Relaxed surfaces of SrCa2Ti2O7 (Cmc21)

Miller indices refer to the conventional cell with roughly a = 19.7 Å, b = 5.5 Å, c = 5.5 Å. A slab's termination, or an adsorbate's site, needn't be the most stable one. Unless it was free, the lattice is the bulk crystal's, which may come from another functional.

A (100) slab (8 Ca, 28 O, 4 Sr and 8 Ti atoms), relaxed in r2SCAN:
48
Lattice="5.4715 0 0 0 5.5229 0 0 0 32.8647" pbc="T T F"
O 5.351 1.72 7.718
O 2.616 3.803 7.718
Ca 2.991 1.525 7.978
Ca 0.255 3.998 7.978
O 1.585 0.193 9.378
O 4.321 5.33 9.378
Ti 0.107 1.379 9.559
Ti 2.843 4.144 9.559
O 3.947 2.605 9.791
O 1.212 2.918 9.791
O 0.011 1.146 11.573
Sr 2.72 1.391 11.602
Sr 5.455 4.132 11.602
O 2.746 4.377 11.573
O 1.424 2.705 13.373
O 4.16 2.818 13.373
Ti 5.407 1.377 13.568
Ti 2.671 4.146 13.568
O 4.011 0.084 13.74
O 1.275 5.439 13.74
Ca 2.605 1.481 15.198
Ca 5.341 4.042 15.198
O 0.072 1.688 15.458
O 2.807 3.835 15.458
O 2.807 1.073 17.407
O 0.072 4.45 17.407
Ca 5.341 1.281 17.667
Ca 2.605 4.242 17.667
O 1.275 2.677 19.125
O 4.011 2.845 19.125
Ti 2.671 1.384 19.297
Ti 5.407 4.139 19.297
O 4.16 0.057 19.492
O 1.424 5.466 19.492
Sr 5.455 1.371 21.263
O 2.746 1.616 21.291
O 0.011 3.907 21.291
Sr 2.72 4.152 21.263
O 1.212 0.157 23.074
O 3.947 5.366 23.074
Ti 2.843 1.383 23.305
Ti 0.107 4.14 23.305
O 4.321 2.568 23.486
O 1.585 2.955 23.486
Ca 0.255 1.237 24.886
Ca 2.991 4.286 24.886
O 2.616 1.041 25.147
O 5.351 4.482 25.147

A (010) slab (16 Ca, 56 O, 8 Sr and 16 Ti atoms), relaxed in r2SCAN:
96
Lattice="5.4715 0 0 0 19.4071 0 0 0 26.3475" pbc="T T F"
O 3.712 2.065 8.017
O 4.52 7.64 8.017
O 4.52 11.767 8.017
O 3.712 17.342 8.017
O 0.151 0 8.645
O 2.608 9.704 8.644
Sr 2.649 0 8.914
Sr 0.111 9.704 8.916
Ti 5.176 1.909 8.987
Ti 3.055 7.795 8.986
Ti 3.055 11.613 8.986
Ti 5.176 17.498 8.987
O 0.221 3.727 9.092
O 2.539 5.977 9.091
O 2.539 13.43 9.091
O 0.221 15.68 9.092
Ca 2.579 3.685 9.176
Ca 0.18 6.02 9.176
Ca 0.18 13.387 9.176
Ca 2.579 15.722 9.176
O 1.553 1.795 10.285
O 1.206 7.908 10.287
O 1.206 11.499 10.287
O 1.553 17.612 10.285
O 4.302 1.758 10.583
O 3.928 7.946 10.582
O 3.928 11.461 10.582
O 4.302 17.649 10.583
O 2.874 3.881 11.507
O 5.353 5.822 11.507
O 5.353 13.585 11.507
O 2.874 15.526 11.507
Ca 5.36 3.57 11.678
Ca 2.869 6.133 11.677
Ca 2.869 13.274 11.677
Ca 5.36 15.837 11.678
Sr 0.067 0 11.824
Ti 2.647 1.97 11.771
Ti 0.109 7.732 11.772
Sr 2.689 9.704 11.824
Ti 0.109 11.675 11.772
Ti 2.647 17.437 11.771
O 2.766 0 12.03
O 5.464 9.704 12.03
O 1.273 2.154 13.032
O 1.484 7.549 13.034
O 1.484 11.858 13.034
O 1.273 17.253 13.032
O 4.009 2.154 13.315
O 4.22 7.549 13.314
O 4.22 11.858 13.314
O 4.009 17.253 13.315
O 0.03 0 14.317
O 2.728 9.704 14.317
Sr 2.803 0 14.524
Sr 5.425 9.704 14.524
Ti 5.383 1.97 14.576
Ti 2.845 7.732 14.575
Ti 2.845 11.675 14.575
Ti 5.383 17.437 14.576
Ca 2.624 3.57 14.67
Ca 0.134 6.133 14.671
Ca 0.134 13.274 14.671
Ca 2.624 15.837 14.67
O 0.139 3.881 14.84
O 2.617 5.822 14.841
O 2.617 13.585 14.841
O 0.139 15.526 14.84
O 1.567 1.758 15.765
O 1.192 7.946 15.766
O 1.192 11.461 15.766
O 1.567 17.649 15.765
O 4.288 1.795 16.063
O 3.942 7.908 16.061
O 3.942 11.499 16.061
O 4.288 17.612 16.063
Ca 5.315 3.685 17.171
Ca 2.916 6.02 17.172
Ca 2.916 13.387 17.172
Ca 5.315 15.722 17.171
O 2.956 3.727 17.256
O 5.275 5.977 17.257
O 5.275 13.43 17.257
O 2.956 15.68 17.256
Sr 5.384 0 17.434
Ti 2.44 1.909 17.361
Ti 0.319 7.795 17.361
Sr 2.847 9.704 17.431
Ti 0.319 11.613 17.361
Ti 2.44 17.498 17.361
O 2.887 0 17.703
O 5.343 9.704 17.703
O 0.976 2.065 18.33
O 1.784 7.64 18.331
O 1.784 11.767 18.331
O 0.976 17.342 18.33

A (110) slab (8 Ca, 28 O, 4 Sr and 8 Ti atoms), relaxed in r2SCAN:
48
Lattice="5.4715 0 0 0 10.0888 0 0 0 27.0715" pbc="T T F"
O 4.566 6.719 7.999
O 2.48 4.904 8.499
Ca 0.233 4.887 8.596
Ti 3.06 6.577 8.932
O 4.511 0.521 9.173
O 2.538 8.497 9.155
Sr 0.092 8.37 9.551
Ti 3.046 0.072 10.05
O 1.168 6.261 10.296
O 3.893 6.23 10.529
O 5.283 3.91 10.594
O 2.509 1.783 10.695
Ca 0.166 1.678 10.78
Ca 2.838 4.092 10.853
O 1.217 9.654 11.397
O 3.926 9.491 11.505
Ti 0.045 5.599 11.605
Sr 2.626 7.483 12.229
O 5.417 7.405 12.494
O 1.393 4.961 12.744
Ti 0.045 9.404 12.83
O 4.128 4.867 12.949
Ca 2.793 0.848 13.048
O 5.212 1.225 12.986
Ca 0.057 3.194 14.024
O 2.477 2.817 14.086
O 1.392 9.264 14.122
Ti 2.78 4.726 14.242
O 4.129 9.17 14.328
O 2.681 6.725 14.577
Sr 5.362 6.648 14.842
Ti 2.781 8.532 15.466
O 1.19 4.639 15.567
O 3.953 4.477 15.674
Ca 0.102 10.039 16.218
Ca 2.902 2.364 16.292
O 5.244 2.259 16.376
O 2.547 0.132 16.478
O 1.157 7.901 16.542
O 3.903 7.87 16.776
Ti 0.31 3.97 17.022
Sr 2.828 5.761 17.52
O 1.775 3.521 17.898
O 5.274 5.634 17.916
Ti 0.324 7.554 18.139
Ca 2.969 9.244 18.475
O 5.216 9.227 18.572
O 1.83 7.412 19.073

A (001) slab (8 Ca, 28 O, 4 Sr and 8 Ti atoms), relaxed in r2SCAN with the first 20 atoms held:
48
Lattice="5.5229 0 0 -2.7615 9.7035 0 0 0 26.2153" pbc="T T F"
Sr 1.395 0 11.729
O 4.374 0 11.727
O 3.831 3.881 11.659
O 1.069 5.823 11.659
Ti 4.146 1.994 11.782
Ca 1.481 3.613 11.842
Ca -1.281 6.09 11.842
Ti 1.384 7.709 11.782
O 2.712 1.791 13.044
O -0.049 7.913 13.044
O -0.071 2.164 13.172
O 2.69 7.54 13.172
O 1.692 3.881 14.395
O -1.069 5.823 14.395
O 1.149 0 14.462
Sr 4.128 0 14.465
Ti 1.377 1.994 14.518
Ti -1.384 7.709 14.518
Ca 4.042 3.613 14.578
Ca 1.281 6.09 14.578
O -0.356 2.081 8.051
O 2.406 7.623 8.051
O 1.411 0 8.882
Sr 4.064 0 8.961
Ti 1.113 1.995 9.021
O 1.714 3.774 8.972
O -1.048 5.929 8.972
Ti -1.648 7.708 9.021
Ca 3.979 3.691 9.171
Ca 1.218 6.013 9.171
O 2.977 1.804 10.28
O 0.216 7.9 10.28
O 0.224 2.1 10.622
O 2.986 7.604 10.622
O 2.947 1.758 15.726
O 0.185 7.945 15.726
O 0.252 2.079 16.074
O 3.014 7.624 16.074
Ca 1.529 3.678 17.133
O 4.042 3.826 17.084
O 1.28 5.877 17.084
Ca -1.233 6.026 17.133
Sr 1.35 0 17.183
Ti 3.922 1.92 17.264
Ti 1.16 7.783 17.264
O 4.425 0 17.433
O 2.509 1.953 18.313
O -0.252 7.751 18.313
